Relaxed structures: CuZr on amorphous ZrO2

The learned potential PET-MAD made the oxide and the electrode by melting and quenching. DFT then relaxed the atoms toward forces of 0.1 eV/Å.

A periodic stack of oxide and electrode (Cu35O84Zr76), relaxed in r2SCAN:
195
Lattice="10.5 0 0 0 10.5 0 0 0 25.4605" pbc="T T T"
Zr 3.527 2.355 0.022
O 6.983 5.239 0.274
Zr 1.347 6.14 0.292
O 3.497 7.292 0.258
Zr 9.532 9.403 0.63
Zr 10.254 2.407 0.763
O 0.675 4.343 1.009
O 3.52 0.438 1.073
Zr 6.96 1.196 1.077
O 8.348 7.676 1.086
O 0.428 0.429 1.193
O 5.324 2.664 1.19
O 0.445 7.839 1.18
O 8.211 2.857 1.517
O 5.354 8.573 1.611
O 7.962 9.991 1.839
O 2.702 2.651 1.958
O 5.149 5.729 1.976
Zr 7.14 4.544 2.248
O 2.265 6.087 2.224
O 2.695 8.881 2.354
Zr 2.014 0.284 2.516
Zr 7.127 8.19 2.638
O 0.134 2.548 2.825
Zr 4.038 7.312 2.778
O 6.128 1.045 3.024
Zr 1.467 4.223 2.986
O 7.761 6.239 3.044
Zr 4.497 2.467 3.179
Zr 1.056 7.684 3.239
O 0.097 5.823 3.541
O 5.97 3.85 3.696
O 0.605 9.738 3.709
O 3.313 4.08 3.994
O 3.117 1.047 4.085
O 5.586 7.613 4.064
O 8.749 0.754 4.175
O 8.482 4.214 4.288
O 8.307 8.32 4.356
O 2.699 7.402 4.455
Zr 9.655 2.557 4.663
Zr 9.004 6.263 4.801
Zr 6.828 0.821 4.977
O 0.954 3.611 4.976
O 0.157 7.746 5.201
O 5.192 2.145 5.334
Zr 9.667 9.691 5.285
O 5.324 9.938 5.331
Zr 6.512 4.078 5.746
O 7.794 2.407 5.94
Zr 2.765 3.956 5.916
O 7.11 6.132 5.955
Zr 3.838 0.608 6.069
Zr 6.04 8.102 6.091
O 10.247 1.176 6.323
O 7.727 9.887 6.284
Zr 1.956 7.785 6.405
O 4.662 4.704 6.477
O 2.046 5.666 6.716
O 4.097 7.716 6.808
O 2.339 9.829 6.819
O 2.842 2.216 6.931
Zr 9.014 2.785 7.694
Zr 0.72 0.359 8.072
Zr 7.82 5.923 8.093
Zr 4.258 5.993 8.125
Zr 0.547 5.362 8.175
Cu 10.084 7.976 8.161
Zr 8.129 9.917 8.311
Cu 5.453 0.386 8.518
Cu 6.099 8.045 8.8
Zr 3.483 9.29 8.786
Zr 3.304 2.301 8.987
Cu 1.741 7.429 9.304
Zr 6.539 2.613 9.489
Cu 0.809 3.091 9.614
Cu 9.032 4.143 9.906
Cu 8.321 7.688 9.978
Cu 4.692 4.24 10.33
Cu 2.413 5.161 10.257
Zr 9.255 1.48 10.523
Cu 6.235 6.276 10.475
Cu 4.026 7.246 10.468
Cu 2.033 0.635 10.63
Zr 0.021 9.142 10.808
Zr 6.37 9.672 10.872
Cu 4.523 1.123 11.024
Zr 10.34 6.055 11.137
Cu 2.425 3.103 11.61
Cu 2.043 7.496 11.729
Cu 3.701 9.412 11.742
Zr 7.338 4.324 11.85
Cu 10.458 3.521 12.027
Cu 6.854 1.52 12.055
Cu 4.109 5.452 12.321
Cu 5.386 7.624 12.423
Cu 0.514 1.172 12.469
Zr 7.97 7.606 12.642
Cu 8.7 10.386 12.665
Cu 2.978 1.012 13.012
Cu 1.719 5.349 13.028
Zr 4.79 2.879 13.095
Cu 1.71 9.566 13.111
Zr 0.07 7.717 13.852
Zr 5.466 10.386 13.957
Zr 9.429 4.882 14.099
Zr 3.386 7.527 14.081
Zr 6.223 5.361 14.27
Zr 7.859 2.277 14.426
Zr 1.651 3.001 14.377
Cu 3.514 4.94 14.81
Cu 6.042 7.987 14.822
Cu 8.253 9.4 14.828
Zr 0.118 0.384 14.957
Cu 3.689 1.282 15.461
Cu 8.208 7.011 15.523
Cu 1.806 8.8 15.644
Cu 5.153 3.379 15.711
Zr 1.138 5.904 15.962
Cu 4.244 9.315 16.28
Cu 8.482 0.569 16.642
Zr 10.265 3.129 16.666
Zr 4.732 6.43 16.87
Zr 7.557 4.689 16.974
Zr 6.062 1.51 17.122
Zr 9.994 8.427 17.118
Zr 6.843 8.966 17.146
Zr 2.061 0.187 17.447
Zr 2.914 3.812 17.364
Cu 2.465 7.9 17.857
O 6.814 3.294 18.437
O 4.456 4.95 18.483
O 8.407 5.38 18.778
Zr 9.779 0.849 18.91
Zr 0.135 5.696 18.897
O 10.293 3.022 19.115
O 9.812 7.602 19.062
O 5.402 1.071 19.163
O 3.227 2.362 19.168
O 6.949 8.88 19.212
O 1.914 4.697 19.376
O 1.286 0.653 19.549
Zr 5.157 3.261 19.703
Zr 7.261 6.905 19.716
Zr 3.419 6.157 19.844
O 8.166 1.621 19.935
Zr 0.803 8.876 19.94
Zr 8.418 3.669 20.038
Zr 3.456 0.331 20.174
Zr 6.871 0.109 20.303
Zr 1.627 2.908 20.352
O 5.336 6.95 20.381
O 9.335 9.889 20.368
O 6.706 4.683 20.726
O 9.834 5.103 20.872
O 3.806 4.216 21.028
O 2.286 9.509 21.427
O 5.114 10.223 21.423
O 5.919 2.325 21.477
O 2.593 1.567 21.661
O 7.393 7.933 21.741
O 3.358 6.615 21.884
O 0.167 7.982 21.953
O 8.606 3.204 22.067
O 1.319 3.816 22.234
Zr 9.027 9.1 22.25
O 7.51 0.22 22.41
Zr 5.393 7.463 22.441
Zr 6.513 3.988 22.714
O 10.255 0.399 22.83
Zr 2.069 7.962 22.795
Zr 3.134 4.617 22.933
Zr 9.99 4.761 22.944
Zr 5.467 1.03 23.111
O 7.965 5.417 23.144
O 5.151 5.477 23.237
Zr 1.755 0.621 23.31
Zr 8.748 1.655 23.412
O 4.092 8.595 23.402
O 4.443 2.962 23.565
O 1.733 6.056 23.694
O 6.896 2.372 24
O 3.712 0.608 24.071
O 9.796 3.2 24.308
O 8.955 8.695 24.27
O 1.714 9.316 24.262
O 6.128 7.434 24.446
O 9.981 5.998 24.652
O 1.6 2.013 24.794
Zr 8.079 6.739 24.783
O 5.938 0.094 25.071
O 3.324 4.585 25.157
O 8.828 0.905 25.343
Zr 4.207 9.332 25.439
Zr 4.958 5.886 25.455

A periodic stack of oxide and electrode (Cu35O84Zr76), relaxed in r2SCAN:
195
Lattice="10.5 0 0 0 10.5 0 0 0 25.8183" pbc="T T T"
O 2.993 9.037 0.041
O 5.868 9.76 0.295
Zr 7.054 1.145 0.363
Zr 6.732 5.725 0.378
Zr 1.919 3.364 0.461
O 2.727 1.517 0.664
Zr 9.177 3.568 0.886
O 0.383 4.923 1.095
Zr 9.05 9.101 1.178
O 2.792 6.805 1.335
O 5.246 1.35 1.421
O 0.15 2.425 1.63
O 10.449 7.451 1.551
O 7.408 2.985 1.655
Zr 1.956 8.803 1.802
O 8.406 5.311 1.917
O 0.27 9.974 1.976
O 8.289 0.463 2.071
O 3.095 3.685 2.135
O 5.685 5.267 2.114
O 7.889 8.215 2.466
O 3.472 10.014 2.469
Zr 3.698 1.705 2.65
Zr 3.669 5.631 2.779
Zr 10.31 5.964 3.003
Zr 10.268 1.097 3.101
Zr 7.166 4.362 3.438
O 1.751 1.274 3.459
Zr 6.952 1.075 3.727
O 5.709 2.749 3.677
O 4.457 7.244 3.744
O 5.885 9.843 3.65
O 1.668 5.7 3.792
O 2.075 8.369 3.759
O 8.597 2.361 4.002
Zr 7.256 8.477 4.291
O 9.174 4.767 4.368
Zr 3.99 9.237 4.369
O 7.156 6.391 4.467
O 9.991 7.386 4.467
O 4.014 4.586 4.621
O 8.317 10.164 4.645
O 3.953 1.041 4.676
O 0.854 3.182 5.051
O 10.454 0.81 5.2
Zr 5.265 6.167 5.518
Zr 1.976 1.183 5.581
Zr 1.369 7.666 5.551
O 6.486 4.333 5.673
Zr 2.172 4.621 5.684
O 6.511 1.395 5.763
Zr 5.014 2.839 5.761
Zr 9.536 2.974 5.774
O 5.537 8.334 5.763
O 2.499 9.559 5.942
Zr 8.822 6.217 5.955
O 3.086 6.61 6.135
O 0.475 5.818 6.344
O 2.973 2.8 6.38
O 8.228 8.2 6.449
Zr 9.306 10.1 6.525
O 0.258 8.692 6.96
O 8.834 4.401 7.122
O 8.817 1.573 7.2
Zr 6.36 8.189 7.703
Zr 6.827 1.127 7.795
Zr 6.855 4.924 7.984
Cu 4.039 0.93 8.082
Zr 3.517 6.131 8.187
Zr 1.885 9.674 8.19
Zr 0.182 5.047 8.377
Zr 2.604 3.106 8.506
Zr 9.6 7.772 8.648
Cu 5.336 2.953 8.787
Zr 10.06 1.734 8.996
Cu 7.824 9.753 9.458
Cu 1.732 7.409 9.782
Cu 4.34 7.705 9.96
Zr 4.934 10.169 10.018
Cu 4.835 4.988 10.188
Cu 7.201 1.539 10.417
Cu 2.316 4.987 10.396
Cu 9.097 5.569 10.434
Cu 7.089 3.946 10.64
Zr 10.482 9.657 10.554
Zr 6.759 6.825 10.702
Cu 0.325 3.683 10.892
Zr 1.875 1.361 10.972
Zr 4.709 2.649 11.379
Cu 8.955 7.848 11.515
Cu 9.382 1.585 11.724
Cu 3.648 6.351 11.893
Zr 2.773 8.947 12.034
Zr 0.628 6.574 12.2
Zr 7.524 10.013 12.186
Cu 5.04 0.287 12.53
Zr 8.92 4.165 12.68
Cu 5.454 8.053 12.741
Cu 7.019 2.292 12.82
Zr 2.444 4.021 13.062
Zr 5.621 4.978 13.247
Zr 0.006 9.979 13.328
Cu 2.789 1.058 13.367
Cu 0.39 2.34 13.528
Zr 8.065 6.918 13.911
Cu 4.332 9.511 14.361
Cu 8.5 1.184 14.471
Zr 4.998 2.089 14.62
Zr 3.15 7.024 14.642
Cu 6.555 10.09 14.688
Cu 0.379 7.923 14.942
Cu 2.111 9.798 14.909
Zr 0.267 5.234 15.06
Cu 5.836 7.812 15.393
Zr 7.554 3.773 15.506
Cu 3.22 4.528 15.65
Zr 2.12 1.945 15.85
Cu 9.979 2.748 15.781
Cu 10.43 0.383 15.882
Cu 5.497 5.466 15.925
Zr 8.505 9.187 16.271
Cu 6.754 1.276 16.491
Cu 7.626 6.335 16.595
Cu 1.792 6.615 16.93
Zr 4.19 10.124 16.916
Cu 9.899 7.032 17.159
Cu 9.493 4.646 17.319
Zr 1.272 9.152 17.317
Zr 4.838 3.269 17.494
Zr 4.207 6.771 17.902
Zr 1.702 4.199 17.987
O 7.852 9.593 18.152
Zr 9.639 1.867 18.293
Cu 2.462 1.513 18.395
O 4.862 8.803 18.475
O 3.862 4.873 18.757
O 1.07 8.87 19.428
Zr 9.393 8.85 19.398
Zr 6.313 9.858 19.447
O 5.444 2.875 19.451
O 8.552 3.023 19.697
O 9.513 0.418 19.876
Zr 1.478 6.874 19.921
O 1.506 4.749 19.978
Zr 2.967 9.782 19.991
Zr 9.764 4.628 20.194
O 9.813 6.777 20.195
Zr 3.741 3.531 20.423
O 7.507 8.446 20.376
O 3.355 7.625 20.47
O 2.883 1.444 20.57
O 6.86 0.86 20.791
Zr 6.814 3.317 20.904
O 7.93 5.128 21.223
O 4.821 9.675 21.15
O 5.165 4.724 21.414
Zr 8.775 0.442 21.79
Zr 8.235 7.083 21.838
O 9.627 8.982 21.829
O 1.723 9.901 21.826
O 1.321 6.605 21.991
O 10.425 4.185 22.135
O 5.222 2.496 22.154
O 2.769 3.473 22.324
Zr 4.416 7.828 22.301
Zr 1.934 1.298 22.384
O 7.953 2.412 22.43
Zr 5.597 0.55 22.623
O 10.351 1.369 22.783
O 6.469 7.4 22.812
O 7.353 10.082 23.027
Zr 1.611 4.917 23.13
Zr 0.704 8.304 23.099
O 3.864 5.996 23.3
O 9.537 6.858 23.358
Zr 4.718 4.088 23.497
O 2.786 8.204 23.458
Zr 9.381 3.131 23.622
O 3.337 0.929 23.682
O 4.965 9.337 23.762
O 0.758 3.408 24.511
O 5.745 1.385 24.58
Zr 6.774 8.725 24.637
O 6.175 4.497 24.744
O 1.428 6.253 24.676
O 3.227 4.197 24.968
O 8.896 4.79 25.03
O 0.103 8.544 25.018
Zr 3.34 7.109 25.161
O 8.656 2.181 25.274
O 8.209 10.019 25.434
Zr 4.141 0.254 25.542
Zr 10.057 6.517 25.47
O 5.375 7.062 25.52
O 8.05 7.343 25.726

A periodic stack of oxide and electrode (Cu35O84Zr76), relaxed in r2SCAN:
195
Lattice="10.5 0 0 0 10.5 0 0 0 25.4411" pbc="T T T"
O 2.924 1.72 0.091
Zr 3.985 3.665 0.13
O 9.324 2.947 0.166
Zr 7.666 9.085 0.176
O 5.745 4.889 0.326
Zr 7.486 1.767 0.356
O 1.717 7.771 0.535
O 5.403 2.054 0.644
O 0.895 0.319 0.939
O 2.853 5.207 0.903
O 9.707 8.524 0.938
O 8.633 0.258 1.152
O 6.17 10.326 1.317
O 8.129 5.362 1.412
O 3.423 9.932 1.47
O 1.144 2.905 1.68
O 0.276 5.422 1.679
Zr 6.054 6.377 1.731
O 4.56 7.727 1.897
O 7.316 8 2
Zr 2.524 1.27 2.238
O 7.5 2.773 2.174
Zr 9.532 3.621 2.228
O 3.714 3.186 2.33
Zr 9.28 6.864 2.291
Zr 2.358 8.29 2.404
Zr 9.991 10.166 2.521
Zr 2.089 4.587 2.784
Zr 5.3 9.316 2.929
Zr 5.645 2.316 3.029
O 9.907 1.645 3.13
O 0.289 8.172 3.192
O 4.426 0.735 3.294
O 1.615 10.203 3.273
O 2.443 6.526 3.353
O 6.085 6.06 3.608
O 0.322 3.946 3.965
O 3.603 8.819 4.118
O 8.72 6.868 4.245
O 2.229 1.896 4.348
O 9.008 9.846 4.326
O 6.896 1.394 4.528
O 5.22 3.371 4.642
O 6.313 8.98 4.664
O 2.775 4.583 4.808
Zr 0.192 2.063 4.95
Zr 9.422 5.053 5.157
Zr 2.65 10.282 5.211
Zr 10.218 8.326 5.329
O 0.49 6.36 5.416
Zr 6.669 6.936 5.356
Zr 2.799 6.562 5.472
O 0.594 0.115 5.687
O 8.982 2.979 5.676
Zr 7.501 10.293 5.719
O 7.411 5.062 5.816
Zr 3.34 3.044 5.936
Zr 6.818 3.064 5.904
O 4.739 6.798 5.911
O 1.891 8.431 6.054
O 3.976 1.007 6.152
O 8.309 8.243 6.273
O 1.279 2.462 6.789
O 6.801 1.359 7.121
O 5.085 3.263 7.145
O 8.874 0.031 7.394
Cu 0.111 6.166 7.471
Zr 0.329 0.544 7.803
Cu 4.81 7.103 7.925
Zr 4.849 1.031 8.056
Cu 9.098 4.395 8.135
Cu 2.452 5.741 8.096
Zr 1.618 8.368 8.197
Zr 8.918 8.474 8.265
Zr 1.342 3.443 8.615
Cu 7.308 6.267 8.683
Cu 6.344 9.037 8.667
Zr 4.634 4.436 8.759
Zr 7.912 1.231 8.956
Cu 2.51 0.423 9.187
Cu 4.049 9.132 9.211
Cu 7.276 4.074 9.669
Cu 3.373 2.493 10.009
Zr 10.171 5.906 10.047
Cu 3.186 7.011 9.976
Cu 9.666 3.032 10.171
Cu 0.462 0.976 10.448
Cu 5.877 2.163 10.37
Zr 5.673 7.107 10.516
Cu 10.367 9.089 10.469
Cu 2.501 4.894 10.663
Cu 7.932 8.395 10.76
Zr 5.723 10.185 11.089
Cu 7.749 5.713 11.519
Cu 1.274 7.355 11.482
Zr 2.511 9.723 11.503
Cu 7.774 2.952 11.749
Zr 8.689 0.477 11.847
Zr 5.133 4.207 11.799
Cu 4.026 1.59 12.079
Zr 1.489 2.928 12.127
Cu 9.566 4.418 12.418
Zr 3.433 6.598 12.783
Zr 9.37 7.755 12.833
Cu 0.471 0.191 12.952
Cu 1.004 5.607 13.201
Cu 6.96 9.173 13.195
Cu 4.421 9.024 13.324
Zr 6.309 6.601 13.635
Zr 6.126 1.578 13.692
Cu 7.381 4.113 13.798
Zr 1.557 8.495 14.193
Zr 2.894 0.984 14.342
Zr 9.825 2.39 14.318
Cu 1.625 3.802 14.826
Zr 4.498 4.044 14.75
Zr 9.472 5.547 15.003
Zr 8.473 10.385 15.034
Cu 0.569 0.073 15.489
Cu 7.696 7.841 15.578
Zr 5.561 9.577 15.676
Cu 6.884 5.495 15.947
Zr 4.315 6.935 15.951
Zr 7.542 2.923 16.248
Zr 1.73 6.228 16.175
Cu 1.696 2.024 16.559
Zr 4.594 1.61 16.833
Zr 2.6 9.457 16.928
Cu 3.125 3.909 16.995
Zr 10.04 8.293 17.085
Zr 0.018 4.101 17.457
Zr 9.858 1.011 17.613
Cu 5.454 4.479 17.593
Cu 7.728 9.649 17.562
O 8.731 2.839 18.027
Zr 6.431 7.093 18.082
O 1.374 5.697 18.249
O 4.687 1.254 18.937
Zr 3.496 6.073 18.972
O 2.747 9.487 18.985
Zr 4.835 9.709 19.136
Zr 7.657 4.229 19.233
O 10.439 7.882 19.151
O 6.793 9.09 19.313
O 0.439 1.247 19.559
Zr 4.551 3.16 19.643
O 9.892 4.35 19.589
O 4.956 7.334 19.714
Zr 0.829 9.737 19.754
O 7.455 6.287 19.863
O 2.778 4.151 20.054
Zr 8.516 8.299 20.09
Zr 0.546 6.008 20.212
O 6.548 3.288 20.603
O 2.296 6.955 20.739
Zr 0.302 2.831 20.886
O 9.551 9.782 21.099
O 9.626 6.894 21.335
O 4.436 9.999 21.262
O 4.177 2.264 21.476
O 4.676 4.998 21.461
Zr 6 6.428 21.498
O 1.825 9.643 21.599
O 0.888 4.663 21.735
O 6.978 0.726 21.877
O 9.331 2.241 21.963
O 7.361 8.248 21.985
O 1.792 2.232 22.158
Zr 3.028 0.605 22.336
Zr 2.906 4.187 22.283
Zr 5.975 2.455 22.475
O 4.749 7.699 22.495
Zr 2.698 7.858 22.532
Zr 8.923 0.403 22.659
Zr 5.88 9.553 22.667
O 7.418 5.629 22.847
Zr 9.048 7.146 23.235
O 2.744 5.991 23.445
O 4.844 0.823 23.456
O 4.394 3.509 23.639
O 0.783 7.609 23.591
O 0.188 0.678 23.893
O 9.216 9.079 23.938
O 2.785 9.671 23.968
O 7.137 3.062 24.095
O 7.483 0.322 24.286
O 1.722 3.845 24.429
O 9.758 5.601 24.41
O 5.658 9.06 24.624
Zr 7.739 4.928 24.793
O 7.617 7.124 24.893
Zr 0.635 9.306 24.869
Zr 1.31 5.895 24.991
Zr 0.786 2.211 25.149
Zr 4.54 0.119 25.396

A periodic stack of oxide and electrode (Cu35O84Zr76), relaxed in r2SCAN:
195
Lattice="10.5 0 0 0 10.5 0 0 0 25.4741" pbc="T T T"
Zr 7.431 5.498 0.041
Zr 6.952 8.788 0.038
O 7.718 0.209 0.307
O 8.382 3.191 0.295
Zr 3.997 5.967 0.341
Zr 6.655 2.051 0.374
O 8.147 7.339 0.986
O 10.182 1.531 1.123
O 3.518 7.877 1.152
O 0.341 4.026 1.352
O 2.366 0.033 1.499
O 10.066 9.381 1.492
O 5.018 1.734 1.594
O 3.175 4.494 1.778
O 0.293 6.83 1.893
O 5.879 9.208 1.877
O 7.867 4.785 2.033
O 5.36 6.222 2.042
Zr 9.14 3.09 2.36
O 7.458 1.906 2.463
Zr 0.745 0.36 2.602
Zr 1.369 5.243 2.56
Zr 3.859 2.683 2.866
Zr 4.558 7.888 2.888
Zr 9.508 8.048 3.046
Zr 6.485 0.265 3.201
O 2.108 1.818 3.523
Zr 6.643 5.323 3.467
O 10.018 1.737 3.728
O 7.928 9.31 3.683
O 10.265 4.34 3.753
O 2.838 7.028 3.827
O 5.118 3.959 3.908
O 0.48 9.303 3.93
O 8.05 6.754 4.044
O 4.925 1.369 4.22
O 2.352 4.315 4.353
O 5.302 9.292 4.354
O 5.408 6.702 4.566
O -0.001 6.88 4.696
Zr 0.798 2.856 4.847
O 7.687 4.154 4.861
O 7.216 0.955 5.245
Zr 3.734 5.564 5.219
Zr 6.93 8.173 5.259
Zr 1.474 8.108 5.449
Zr 6.145 2.736 5.546
Zr 9.227 5.472 5.625
O 2.622 9.95 5.779
Zr 4.557 10.366 6.068
O 0.153 4.169 6.287
O 0.187 1.523 6.409
O 5.066 4.575 6.393
O 8.243 9.078 6.443
O 2.863 6.827 6.505
O 7.572 6.548 6.575
Zr 8.745 0.579 6.694
O 4.796 1.754 6.751
O 5.551 8.694 6.834
Zr 1.544 0.242 7.49
Zr 6.368 5.261 7.79
Cu 0.437 8.505 7.864
Cu 7.692 2.718 8.022
Zr 0.101 3.189 8.143
Zr 8.442 7.822 8.16
Cu 0.095 6.159 8.348
Zr 2.625 7.158 8.584
Zr 5.233 1.732 8.78
Cu 8.691 4.796 8.934
Zr 5.44 8.661 8.912
Cu 7.365 0.217 9.069
Cu 2.492 2.367 9.068
Cu 9.768 10.329 9.069
Cu 1.895 4.771 9.3
Cu 3.438 10.344 9.287
Cu 6.834 3.786 10.077
Zr 4.226 4.263 10.236
Cu 0.82 8.519 10.299
Zr 1.056 0.739 10.739
Zr 8.794 2.026 10.695
Zr 6.738 6.357 10.653
Zr 10.267 5.274 10.946
Cu 5.678 10.424 11.002
Zr 8.37 9.061 11.054
Cu 3.626 1.52 11.224
Cu 1.768 3.344 11.311
Zr 3.178 6.328 11.703
Zr 3.191 9.366 11.862
Zr 5.931 2.39 12.139
Cu 5.803 8.266 12.228
Cu 8.121 4.194 12.276
Cu 8.463 6.751 12.66
Cu 7.42 0.209 12.758
Cu 10.273 2.823 12.835
Zr 0.59 7.632 12.813
Cu 3.821 3.879 12.893
Cu 1.467 4.705 13.332
Zr 10.033 10.39 13.411
Zr 2.25 1.833 13.671
Zr 6.14 5.226 13.747
Zr 5.154 10.475 14.149
Zr 4.224 7.54 14.292
Zr 7.895 2.206 14.496
Zr 9.488 5.02 14.503
Zr 7.369 8.341 14.511
Cu 5.14 2.715 14.761
Cu 1.662 6.48 14.957
Zr 2.066 9.39 14.986
Cu 0.053 2.026 15.229
Cu 9.894 7.729 15.286
Zr 3.313 4.391 15.531
Cu 3.685 1.031 15.957
Cu 6.826 4.187 16.136
Cu 7.494 0.139 16.154
Cu 0.67 4.335 16.334
Cu 6.047 6.653 16.335
Zr 10.039 10.056 16.803
Cu 3.503 6.869 16.857
Zr 5.156 9.269 17.04
Cu 7.928 8.313 17.202
Zr 1.778 1.925 17.406
Zr 5.72 2.126 17.402
Zr 8.966 2.652 17.387
Zr 0.932 6.934 17.402
Zr 8.532 5.71 17.523
Cu 2.334 9.357 17.508
Cu 4.974 4.996 17.674
Cu 2.531 4.625 17.967
O 5.687 0.255 18.708
O 0.124 2.232 18.804
O 7.537 2.155 18.878
O 9.887 9.835 18.908
O 10.107 5.984 19.035
Zr 7.793 0.133 19.157
O 2.684 1.316 19.215
O 5.134 3.255 19.212
O 4.531 8.423 19.2
O 7.528 5.865 19.435
Zr 6.43 7.51 19.435
O 1.364 7.674 19.446
Zr 7.048 3.958 19.728
Zr 3.19 6.796 19.718
Zr 0.228 4.172 19.851
Zr 9.806 7.865 19.937
O 2.343 4.863 19.97
Zr 3.994 10.298 20.028
Zr 0.589 0.562 20.218
Zr 3.393 3.039 20.201
O 7.723 8.854 20.339
O 9.106 0.957 20.735
O 2.169 9.867 20.849
O 8.824 3.901 20.92
O 5.26 6.575 20.981
O 1.367 2.266 21.261
O 4.15 1.376 21.401
O 6.415 3.29 21.624
O 10.41 9.27 21.584
O 8.878 7.133 21.695
O 6.877 0.385 21.773
O 0.509 5.011 21.81
O 2.795 7.097 21.778
O 4.616 9.269 21.803
O 3.459 3.835 22.132
Zr 8.139 2.103 22.189
Zr 8.353 9.346 22.361
Zr 9.125 5.361 22.599
Zr 1.829 8.786 22.623
Zr 4.994 7.46 22.83
Zr 5.199 0.426 23.011
Zr 2.367 2.078 23.092
Zr 2.067 5.564 23.137
O 9.338 3.3 23.319
Zr 5.355 3.814 23.295
O 0.684 7.105 23.329
O 6.636 8.711 23.342
O 8.963 0.517 23.359
O 7.149 5.197 23.434
O 2.863 0.036 23.469
O 6.666 2.022 23.803
O 4.169 5.558 23.755
O 4.233 2.184 23.968
O 3.394 8.052 23.973
O 1.648 3.768 24.078
O 0.741 1.408 24.284
O 8.994 8.666 24.417
O 9.449 5.618 24.705
O 1.07 9.164 24.76
O 5.108 10.115 24.93
Zr 10.428 3.141 24.992
O 5.847 6.981 25.058
Zr 9.872 10.495 25.113
O 1.962 6.11 25.31
Zr 0.033 7.341 25.317
Zr 3.184 9.595 25.406
O 5.763 4.143 25.462
